Relaxed point defects in GeSc2Te4 (C2/m)

Each is one defect in a periodic cell, named by the atoms that it adds and removes. Nearby atoms may have rearranged, and its site needn't be the most stable one. Unless it was free, the lattice is the bulk crystal's, which may come from another functional.

Sc in place of one Te atom (Ge8Sc17Te31, charge -3, atomic moments summing to 1.3 μB), loosely relaxed in r2SCAN:
56
Lattice="1.2626 8.3261 -7.0894 1.2626 -8.3261 -7.0894 -14.2026 0 0.0082" pbc="T T T"
Ge -6.624 0.094 -13.321
Sc -1.386 0.035 -12.411
Te -3.237 -2.074 -11.603
Te -10.276 0.036 -11.615
Te -3.24 2.116 -11.591
Sc -5.266 0.036 -10.947
Te -0.138 -4.158 -9.776
Te -7.119 -2.043 -9.812
Te -0.131 0.02 -9.785
Te -7.111 2.084 -9.806
Te -0.134 4.208 -9.788
Sc -8.992 -4.161 -8.997
Sc -9.015 0.028 -8.981
Sc -1.96 2.121 -8.952
Sc -9.004 4.165 -9.026
Sc -1.976 -2.054 -8.932
Te -3.936 0.036 -8.07
Te -10.972 -6.214 -8.027
Te -3.857 -4.117 -7.976
Te -10.978 -2.046 -8.046
Te -10.96 2.108 -8.019
Te -3.838 4.162 -7.974
Te -10.97 6.266 -8.04
Ge -12.89 -4.169 -7.162
Ge -12.862 0.009 -7.053
Ge -12.885 4.214 -7.147
Ge -6.247 6.802 -7.059
Ge -5.851 -2.257 -7.008
Ge -5.815 2.28 -7.006
Te -7.803 4.184 -6.355
Te -0.663 -6.21 -6.293
Te -7.825 -4.089 -6.332
Te -0.651 -2.049 -6.288
Te -7.789 0.042 -6.336
Te -0.664 2.098 -6.304
Te -0.648 6.261 -6.285
Sc -9.606 -6.337 -5.42
Sc -2.628 -4.151 -5.351
Sc -9.722 -2.031 -5.372
Sc -2.59 0.024 -5.385
Sc -9.623 6.371 -5.442
Sc -9.716 2.11 -5.306
Sc -2.614 4.192 -5.332
Te -11.493 -4.18 -4.561
Te -4.432 -2.046 -4.529
Te -11.561 0.037 -4.488
Te -4.437 2.09 -4.523
Te -11.505 4.258 -4.536
Te -8.461 -2.071 -2.733
Te -1.422 0.028 -2.696
Te -8.454 2.134 -2.724
Sc -3.261 -2.042 -1.79
Sc -3.261 2.095 -1.808
Sc -10.153 0.061 -1.696
Te -5.103 0.019 -0.885
Ge -14.167 0.012 -0.077

Sc in place of one Te atom (Ge8Sc17Te31, charge +2, atomic moments summing to 0.6 μB), loosely relaxed in r2SCAN:
56
Lattice="1.2626 8.3261 -7.0894 1.2626 -8.3261 -7.0894 -14.2026 0 0.0082" pbc="T T T"
Ge -6.488 -0.044 -13.398
Sc -1.368 0.031 -12.446
Te -10.172 0.076 -11.701
Te -3.256 -2.044 -11.616
Te -3.234 2.109 -11.637
Sc -5.16 0.09 -10.823
Te -7.1 -2.063 -9.853
Te -7.108 2.106 -9.873
Te -0.157 -4.134 -9.807
Te -0.128 0.026 -9.798
Te -0.096 4.199 -9.808
Sc -9.069 4.226 -9.072
Sc -9.006 0.031 -9.037
Sc -1.944 2.144 -8.985
Sc -1.955 -2.07 -8.928
Sc -9.072 -4.104 -8.792
Te -7.096 -6.628 -8.169
Te -11.018 2.098 -8.208
Te -11.007 -6.173 -8.071
Te -10.974 -2.018 -8.08
Te -3.919 0.071 -8.069
Te -3.873 -4.106 -7.99
Te -3.854 4.226 -7.99
Te -11.042 6.188 -8.026
Ge -6.043 6.562 -7.256
Ge 1.243 -4.175 -7.185
Ge 1.222 0.016 -7.209
Ge 1.187 4.155 -7.187
Ge -5.745 -2.188 -7.072
Ge -5.801 2.24 -7.082
Te -7.783 0.138 -6.362
Te -7.766 4.205 -6.405
Te -0.684 -6.216 -6.314
Te -0.663 -2.031 -6.296
Te -0.688 2.092 -6.317
Te -0.63 6.262 -6.251
Te -7.812 -3.856 -6.185
Sc -9.768 2.124 -5.681
Sc -9.53 -6.238 -5.55
Sc -2.636 -4.085 -5.377
Sc -9.786 -1.917 -5.391
Sc -2.622 4.146 -5.366
Sc -9.686 6.293 -5.446
Sc -2.6 0.03 -5.311
Te -11.454 -4.165 -4.623
Te -4.479 2.106 -4.551
Te -4.448 -2.04 -4.525
Te -11.515 0.193 -4.498
Te -11.356 4.176 -4.461
Te -8.492 -2.023 -2.731
Te -1.402 0.054 -2.695
Sc -3.26 2.112 -1.852
Sc -3.183 -2.052 -1.813
Sc -10.445 -0.121 -1.794
Te -5.073 -0.035 -0.91
Ge -0.056 0.015 -0.027

Sc in place of one Te atom (Ge8Sc17Te31, charge +4, atomic moments summing to 0.5 μB), loosely relaxed in r2SCAN:
56
Lattice="1.2626 8.3261 -7.0894 1.2626 -8.3261 -7.0894 -14.2026 0 0.0082" pbc="T T T"
Ge -10.981 -0.051 -13.465
Te -6.545 0.048 -13.308
Sc -1.4 0.037 -12.423
Te -3.191 -2.063 -11.579
Te -3.196 2.098 -11.576
Sc 1.686 -2.227 -10.625
Te -0.095 -4.2 -9.752
Te -7.341 -1.964 -9.773
Te -0.004 0.01 -9.783
Te -7.299 2.075 -9.761
Te -0.086 4.207 -9.787
Sc -1.938 2.184 -8.953
Sc -9.068 -4.104 -8.908
Sc -1.965 -2.051 -8.923
Sc -9.052 4.175 -8.883
Sc -8.998 0.08 -8.657
Te -3.875 -4.143 -8.028
Te -11.047 -1.995 -8.044
Te -3.853 0.045 -8.007
Te -3.876 4.22 -8.003
Te -11.039 -6.263 -7.873
Te -11.004 2.109 -7.932
Te -11.046 6.329 -7.942
Ge 1.2 4.115 -7.262
Ge -5.704 -2.02 -7.196
Ge -5.774 -6.199 -7.131
Ge -5.721 2.104 -7.119
Ge -5.838 6.278 -7.055
Ge 1.179 -4.248 -6.888
Ge 1.222 0.05 -6.929
Te -0.673 -6.265 -6.281
Te -7.763 -4.046 -6.29
Te -0.685 -2.062 -6.294
Te -0.681 2.122 -6.309
Te -7.775 4.169 -6.241
Te -0.61 6.302 -6.232
Te -7.748 0.043 -6.144
Sc -9.547 -6.031 -5.388
Sc -2.61 -4.18 -5.372
Sc -2.667 4.178 -5.365
Sc -9.572 6.2 -5.41
Sc -2.642 0.002 -5.274
Sc -9.732 2.081 -5.264
Sc -9.705 -2.03 -5.212
Te -11.543 -4.177 -4.468
Te -4.472 -2.105 -4.529
Te -11.582 0.039 -4.452
Te -4.46 2.12 -4.489
Te -11.619 4.329 -4.487
Te -1.363 0.01 -2.697
Te -8.512 -2.054 -2.627
Te -8.536 2.152 -2.641
Sc -3.196 -2.016 -1.96
Sc -10.323 0.04 -1.782
Sc -3.213 1.959 -1.84
Te -5.169 0.005 -0.885

Sc in place of one Te atom (Ge8Sc17Te31, charge -2, atomic moments summing to 0.6 μB), loosely relaxed in r2SCAN:
56
Lattice="1.2626 8.3261 -7.0894 1.2626 -8.3261 -7.0894 -14.2026 0 0.0082" pbc="T T T"
Ge -6.578 0.063 -13.314
Sc -1.38 0.037 -12.403
Te -3.249 -2.062 -11.59
Te -10.245 0.032 -11.606
Te -3.23 2.116 -11.571
Sc -5.256 0.044 -10.919
Te -0.143 -4.141 -9.764
Te -7.109 -2.034 -9.796
Te -0.114 0.016 -9.772
Te -7.117 2.099 -9.793
Te -0.109 4.207 -9.78
Sc -8.972 -4.163 -8.982
Sc -9.024 4.193 -8.978
Sc -1.953 -2.062 -8.899
Sc -9.009 0.034 -8.943
Sc -1.936 2.122 -8.945
Te -10.959 -6.215 -8.004
Te -3.846 -4.121 -7.959
Te -10.968 -2.045 -8.018
Te -3.913 0.032 -8.047
Te -10.951 2.109 -8.002
Te -3.832 4.169 -7.957
Te -10.962 6.262 -8.018
Ge -12.906 -8.297 -7.101
Ge -12.883 -4.16 -7.123
Ge -12.837 0.016 -7.076
Ge -12.879 4.228 -7.111
Ge -6.169 6.747 -7.06
Ge -5.832 -2.256 -7.005
Ge -5.785 2.253 -7.027
Te -0.652 -6.216 -6.28
Te -7.802 -4.085 -6.314
Te -0.646 -2.041 -6.28
Te -7.762 0.041 -6.312
Te -0.654 2.098 -6.29
Te -7.777 4.168 -6.337
Te -0.637 6.263 -6.266
Sc -9.574 -6.346 -5.433
Sc -9.686 -2.029 -5.365
Sc -9.608 6.355 -5.425
Sc -2.622 -4.142 -5.328
Sc -2.57 0.028 -5.328
Sc -9.699 2.101 -5.286
Sc -2.579 4.163 -5.346
Te -11.441 -4.201 -4.549
Te -4.425 -2.041 -4.51
Te -11.542 0.022 -4.471
Te -4.426 2.097 -4.52
Te -11.489 4.25 -4.514
Te -8.457 -2.051 -2.684
Te -1.406 0.039 -2.673
Te -8.44 2.126 -2.701
Sc -3.233 -2.044 -1.787
Sc -3.259 2.101 -1.791
Sc -10.164 0.065 -1.721
Te -5.09 0.013 -0.874

Sc in place of one Te atom (Ge8Sc17Te31, charge -4, atomic moments summing to 0.6 μB), loosely relaxed in r2SCAN:
56
Lattice="1.2626 8.3261 -7.0894 1.2626 -8.3261 -7.0894 -14.2026 0 0.0082" pbc="T T T"
Ge -6.626 0.119 -13.318
Sc -1.402 0.036 -12.406
Te -3.251 -2.078 -11.598
Te -10.277 0.032 -11.614
Te -3.257 2.123 -11.587
Sc -5.266 0.038 -10.934
Te -0.132 -4.162 -9.777
Te -7.107 -2.052 -9.821
Te -0.131 0.021 -9.792
Te -7.097 2.096 -9.813
Te -0.132 4.207 -9.788
Sc -8.989 -4.141 -9.004
Sc -8.996 0.026 -8.998
Sc -1.969 2.121 -8.953
Sc -8.999 4.142 -9.033
Sc -1.98 -2.055 -8.935
Te -3.937 0.032 -8.065
Te -10.97 -6.215 -8.026
Te -3.853 -4.121 -7.977
Te -10.973 -2.05 -8.041
Te -10.961 2.106 -8.02
Te -3.838 4.163 -7.972
Te -10.962 6.267 -8.035
Ge -12.892 -4.168 -7.167
Ge -12.883 4.209 -7.152
Ge -5.854 -2.272 -7.002
Ge -12.866 0.009 -7.05
Ge -5.818 2.294 -7.002
Ge -6.267 6.824 -7.042
Te -7.808 4.172 -6.355
Te -0.663 -6.209 -6.293
Te -7.828 -4.094 -6.334
Te -0.653 -2.045 -6.29
Te -7.783 0.036 -6.345
Te -0.666 2.095 -6.307
Te -0.648 6.259 -6.285
Sc -9.613 -6.333 -5.413
Sc -9.713 -2.033 -5.371
Sc -2.594 0.021 -5.384
Sc -9.604 6.383 -5.441
Sc -2.633 -4.174 -5.346
Sc -9.71 2.109 -5.312
Sc -2.62 4.214 -5.324
Te -11.501 -4.175 -4.559
Te -4.435 -2.049 -4.528
Te -11.557 0.034 -4.491
Te -4.438 2.09 -4.521
Te -11.5 4.261 -4.542
Te -8.463 -2.073 -2.735
Te -1.416 0.027 -2.699
Te -8.453 2.133 -2.729
Sc -3.265 -2.039 -1.786
Sc -3.266 2.091 -1.803
Sc -10.148 0.064 -1.69
Te -5.098 0.015 -0.888
Ge -14.162 0.007 -0.086

Sc in place of one Ge atom (Ge7Sc17Te32, charge +1), relaxed in r2SCAN:
56
Lattice="1.2626 8.3261 -7.0894 1.2626 -8.3261 -7.0894 -14.2026 0 0.0082" pbc="T T T"
Te -6.535 0.002 -13.341
Sc -8.474 -2.083 -12.379
Sc -1.373 0 -12.355
Sc -8.472 2.085 -12.377
Te -10.336 -0.001 -11.556
Te -3.187 -2.088 -11.549
Te -3.189 2.084 -11.549
Te -0.115 -4.158 -9.708
Te -7.245 -2.081 -9.723
Te -0.127 0.005 -9.709
Te -7.244 2.087 -9.722
Te -0.114 4.166 -9.713
Sc -9.06 -4.174 -8.904
Sc -1.944 -2.084 -8.898
Sc -9.06 0.002 -8.903
Sc -1.946 2.09 -8.899
Sc -9.058 4.177 -8.903
Te -11.034 -6.26 -7.948
Te -3.877 -4.175 -7.92
Te -11.001 -2.081 -7.934
Te -3.891 0.001 -7.91
Te -11.002 2.083 -7.936
Te -3.879 4.175 -7.917
Te -11.035 6.261 -7.949
Ge -5.834 -6.234 -7.093
Ge 1.263 -4.079 -7.094
Ge -5.837 -2.062 -7.092
Ge -12.93 0.002 -7.078
Ge -5.833 2.068 -7.087
Ge 1.258 4.084 -7.093
Ge -5.839 6.243 -7.086
Te -7.79 -4.175 -6.26
Te -7.778 0.002 -6.266
Te -7.79 4.178 -6.259
Te -0.635 -6.261 -6.229
Te -0.667 -2.081 -6.242
Te -0.668 2.082 -6.245
Te -0.634 6.262 -6.228
Sc -2.612 -4.175 -5.275
Sc -9.724 -2.086 -5.279
Sc -2.611 -0.002 -5.27
Sc -9.724 2.089 -5.282
Sc -2.609 4.175 -5.275
Te -11.552 -4.162 -4.465
Te -4.428 -2.087 -4.454
Te -11.543 0.001 -4.466
Te -4.425 2.083 -4.455
Te -11.554 4.159 -4.466
Te -8.484 -2.08 -2.628
Te -1.328 0.003 -2.62
Te -8.486 2.086 -2.63
Sc -3.197 -2.081 -1.798
Sc -10.3 0.001 -1.817
Sc -3.196 2.082 -1.798
Te -5.134 0.001 -0.837
Sc -14.194 0 0.007

Ge in place of one Te atom (Ge9Sc16Te31, charge -2), relaxed in r2SCAN:
56
Lattice="1.2626 8.3261 -7.0894 1.2626 -8.3261 -7.0894 -14.2026 0 0.0082" pbc="T T T"
Ge -11.639 -0.001 -14.164
Ge -6.65 0.001 -13.376
Sc -8.352 -1.977 -12.456
Sc -8.352 1.976 -12.458
Sc -1.374 -0.001 -12.342
Te -10.259 -0.002 -11.559
Te -3.17 -2.09 -11.537
Te -3.169 2.086 -11.537
Te -0.127 -4.173 -9.716
Te -7.2 -2.064 -9.721
Te -0.104 0.003 -9.717
Te -7.202 2.07 -9.719
Te -0.127 4.178 -9.716
Sc -1.994 -6.227 -8.872
Sc -9.026 -4.144 -8.925
Sc -1.953 -2.084 -8.886
Sc -9.026 0.001 -8.883
Sc -1.951 2.086 -8.885
Sc -9.028 4.144 -8.923
Te -10.988 -6.242 -7.964
Te -10.988 6.243 -7.964
Te -3.854 -4.13 -7.932
Te -10.993 -2.081 -7.948
Te -3.875 0.001 -7.911
Te -10.994 2.08 -7.948
Te -3.854 4.131 -7.931
Ge -12.92 -4.192 -7.082
Ge -5.808 -2.146 -7.126
Ge -12.927 0 -7.055
Ge -5.809 2.149 -7.127
Ge -12.92 4.191 -7.082
Ge -6.22 -6.588 -6.939
Ge -6.221 6.59 -6.947
Te -7.78 -4.142 -6.266
Te -7.782 4.142 -6.265
Te -0.665 -6.242 -6.245
Te -0.647 -2.076 -6.231
Te -7.786 0 -6.248
Te -0.646 2.077 -6.23
Te -0.664 6.243 -6.245
Sc -2.626 -4.159 -5.295
Sc -9.75 -2.075 -5.284
Sc -2.603 -0.001 -5.274
Sc -9.752 2.075 -5.281
Sc -2.626 4.158 -5.294
Te -11.496 -4.226 -4.492
Te -4.44 -2.079 -4.469
Te -11.573 -0.004 -4.459
Te -4.44 2.075 -4.47
Te -11.5 4.221 -4.49
Te -8.472 -2.101 -2.649
Te -1.434 0.004 -2.594
Te -8.47 2.106 -2.65
Sc -3.256 -2.097 -1.783
Sc -10.236 0.002 -1.767
Te -5.152 -0.001 -0.806

Ge in place of one Te atom (Ge9Sc16Te31, charge -1, atomic moments summing to 0.6 μB), relaxed in r2SCAN:
56
Lattice="1.2626 8.3261 -7.0894 1.2626 -8.3261 -7.0894 -14.2026 0 0.0082" pbc="T T T"
Ge -11.672 0.001 -14.164
Ge -6.635 -0.001 -13.364
Sc -8.403 -2.035 -12.398
Sc -1.383 -0.002 -12.355
Sc -8.403 2.035 -12.398
Te -10.276 -0.001 -11.55
Te -3.184 -2.081 -11.537
Te -3.18 2.077 -11.536
Te -0.119 -4.173 -9.727
Te -7.189 -2.062 -9.732
Te -0.105 0.003 -9.716
Te -7.188 2.066 -9.731
Te -0.119 4.179 -9.727
Sc -9.037 -4.136 -8.912
Sc -1.95 -2.092 -8.888
Sc -9.029 0.001 -8.892
Sc -1.948 2.094 -8.886
Sc -9.038 4.136 -8.912
Te -10.966 -6.255 -7.938
Te -3.855 -4.136 -7.937
Te -10.993 -2.077 -7.938
Te -3.87 0.001 -7.914
Te -10.992 2.077 -7.936
Te -3.855 4.137 -7.936
Te -10.968 6.255 -7.938
Ge 1.258 -4.175 -7.096
Ge -5.779 -2.134 -7.104
Ge 1.244 0 -7.114
Ge -5.778 2.134 -7.107
Ge 1.261 4.177 -7.102
Ge -6.188 -6.549 -6.996
Ge -6.189 6.55 -7.01
Te -7.77 -4.144 -6.261
Te -7.774 -0.001 -6.253
Te -7.773 4.144 -6.264
Te -0.663 -6.244 -6.242
Te -0.647 -2.082 -6.233
Te -0.646 2.084 -6.231
Te -0.662 6.244 -6.242
Sc -2.638 -4.167 -5.3
Sc -9.721 -2.073 -5.295
Sc -2.603 0.001 -5.277
Sc -9.716 2.073 -5.293
Sc -2.638 4.168 -5.299
Te -11.516 -4.184 -4.471
Te -4.437 -2.077 -4.469
Te -11.551 -0.001 -4.464
Te -4.438 2.074 -4.469
Te -11.513 4.177 -4.472
Te -8.474 -2.083 -2.616
Te -1.42 0.003 -2.604
Te -8.475 2.086 -2.611
Sc -3.241 -2.097 -1.783
Sc -10.292 0 -1.831
Sc -3.241 2.099 -1.784
Te -5.148 -0.001 -0.819

Ge in place of one Te atom (Ge9Sc16Te31, charge -3, atomic moments summing to 0.6 μB), loosely relaxed in r2SCAN:
56
Lattice="1.2626 8.3261 -7.0894 1.2626 -8.3261 -7.0894 -14.2026 0 0.0082" pbc="T T T"
Ge -11.628 0 -14.152
Ge -6.673 -0.001 -13.37
Sc -8.337 -1.978 -12.462
Sc -8.335 1.975 -12.463
Sc -1.374 -0.002 -12.346
Te -10.26 -0.002 -11.551
Te -3.173 -2.09 -11.535
Te -3.172 2.086 -11.535
Te -0.125 -4.173 -9.717
Te -7.193 -2.066 -9.724
Te -0.106 0.003 -9.718
Te -7.193 2.069 -9.723
Te -0.126 4.18 -9.717
Sc -9.032 -4.141 -8.924
Sc -1.958 -2.087 -8.887
Sc -9.029 0.001 -8.888
Sc -1.956 2.09 -8.887
Sc -9.032 4.142 -8.924
Te -10.988 -6.242 -7.963
Te -10.999 -2.08 -7.952
Te -10.999 2.078 -7.952
Te -10.988 6.241 -7.963
Te -3.849 -4.133 -7.929
Te -3.867 0.001 -7.911
Te -3.85 4.133 -7.928
Ge -12.91 -4.189 -7.074
Ge -5.817 -2.149 -7.134
Ge -5.817 2.153 -7.134
Ge -12.911 4.187 -7.075
Ge -12.919 0 -7.044
Ge -6.262 -6.602 -6.942
Ge -6.26 6.603 -6.949
Te -7.779 -4.118 -6.268
Te -7.783 0.001 -6.256
Te -7.782 4.119 -6.267
Te -0.663 -6.24 -6.241
Te -0.648 -2.076 -6.231
Te -0.648 2.078 -6.231
Te -0.663 6.243 -6.244
Sc -2.624 -4.162 -5.289
Sc -9.744 -2.076 -5.29
Sc -2.599 -0.001 -5.27
Sc -9.746 2.075 -5.287
Sc -2.623 4.161 -5.288
Te -11.499 -4.231 -4.486
Te -4.442 -2.078 -4.469
Te -11.572 -0.004 -4.455
Te -4.441 2.075 -4.469
Te -11.505 4.225 -4.484
Te -8.469 -2.102 -2.654
Te -8.466 2.105 -2.653
Te -1.415 0.002 -2.607
Sc -3.258 -2.081 -1.779
Sc -10.238 0.002 -1.762
Sc -3.257 2.086 -1.779
Te -5.132 0 -0.81

Ge in place of one Sc atom (Ge9Sc15Te32, charge -1), relaxed in r2SCAN:
56
Lattice="1.2626 8.3261 -7.0894 1.2626 -8.3261 -7.0894 -14.2026 0 0.0082" pbc="T T T"
Ge -11.626 -0.004 -14.083
Te -6.526 0.001 -13.346
Sc -8.495 -2.059 -12.386
Sc -1.362 0.001 -12.393
Sc -8.495 2.059 -12.388
Te -10.307 -0.002 -11.552
Te -3.203 -2.08 -11.548
Te -3.203 2.075 -11.546
Te -0.145 -4.159 -9.715
Te -7.215 -2.091 -9.731
Te -0.143 0.003 -9.717
Te -7.215 2.096 -9.731
Te -0.141 4.163 -9.716
Sc -9.054 -4.175 -8.881
Sc -1.96 -2.083 -8.894
Ge -8.846 0.002 -8.866
Sc -1.958 2.088 -8.893
Sc -9.059 4.177 -8.884
Te -11 -6.254 -7.957
Te -11.001 6.256 -7.957
Te -3.909 -4.168 -7.934
Te -11.006 -2.121 -7.921
Te -3.906 0.002 -7.93
Te -11.005 2.12 -7.918
Te -3.908 4.171 -7.935
Ge -5.836 -6.241 -7.087
Ge -12.873 -4.087 -7.088
Ge -5.865 -2.061 -7.091
Ge -12.881 -0.002 -7.13
Ge -5.871 2.062 -7.091
Ge -12.873 4.083 -7.078
Ge -5.836 6.244 -7.09
Te -0.684 -2.085 -6.259
Te -0.685 2.085 -6.258
Te -0.713 -6.256 -6.247
Te -7.785 -4.165 -6.241
Te -7.766 0.003 -6.195
Te -7.786 4.169 -6.242
Te -0.711 6.258 -6.246
Sc -2.626 -4.184 -5.286
Sc -9.753 -2.104 -5.279
Sc -2.626 -0.001 -5.277
Sc -9.75 2.106 -5.277
Sc -2.627 4.183 -5.287
Te -11.57 -4.18 -4.453
Te -4.446 -2.089 -4.47
Te -11.556 -0.002 -4.467
Te -4.446 2.085 -4.471
Te -11.569 4.177 -4.45
Te -8.478 -2.082 -2.632
Te -1.412 0.004 -2.64
Te -8.476 2.088 -2.628
Sc -3.217 -2.074 -1.808
Sc -10.306 0.001 -1.815
Sc -3.22 2.076 -1.808
Te -5.184 0.001 -0.854
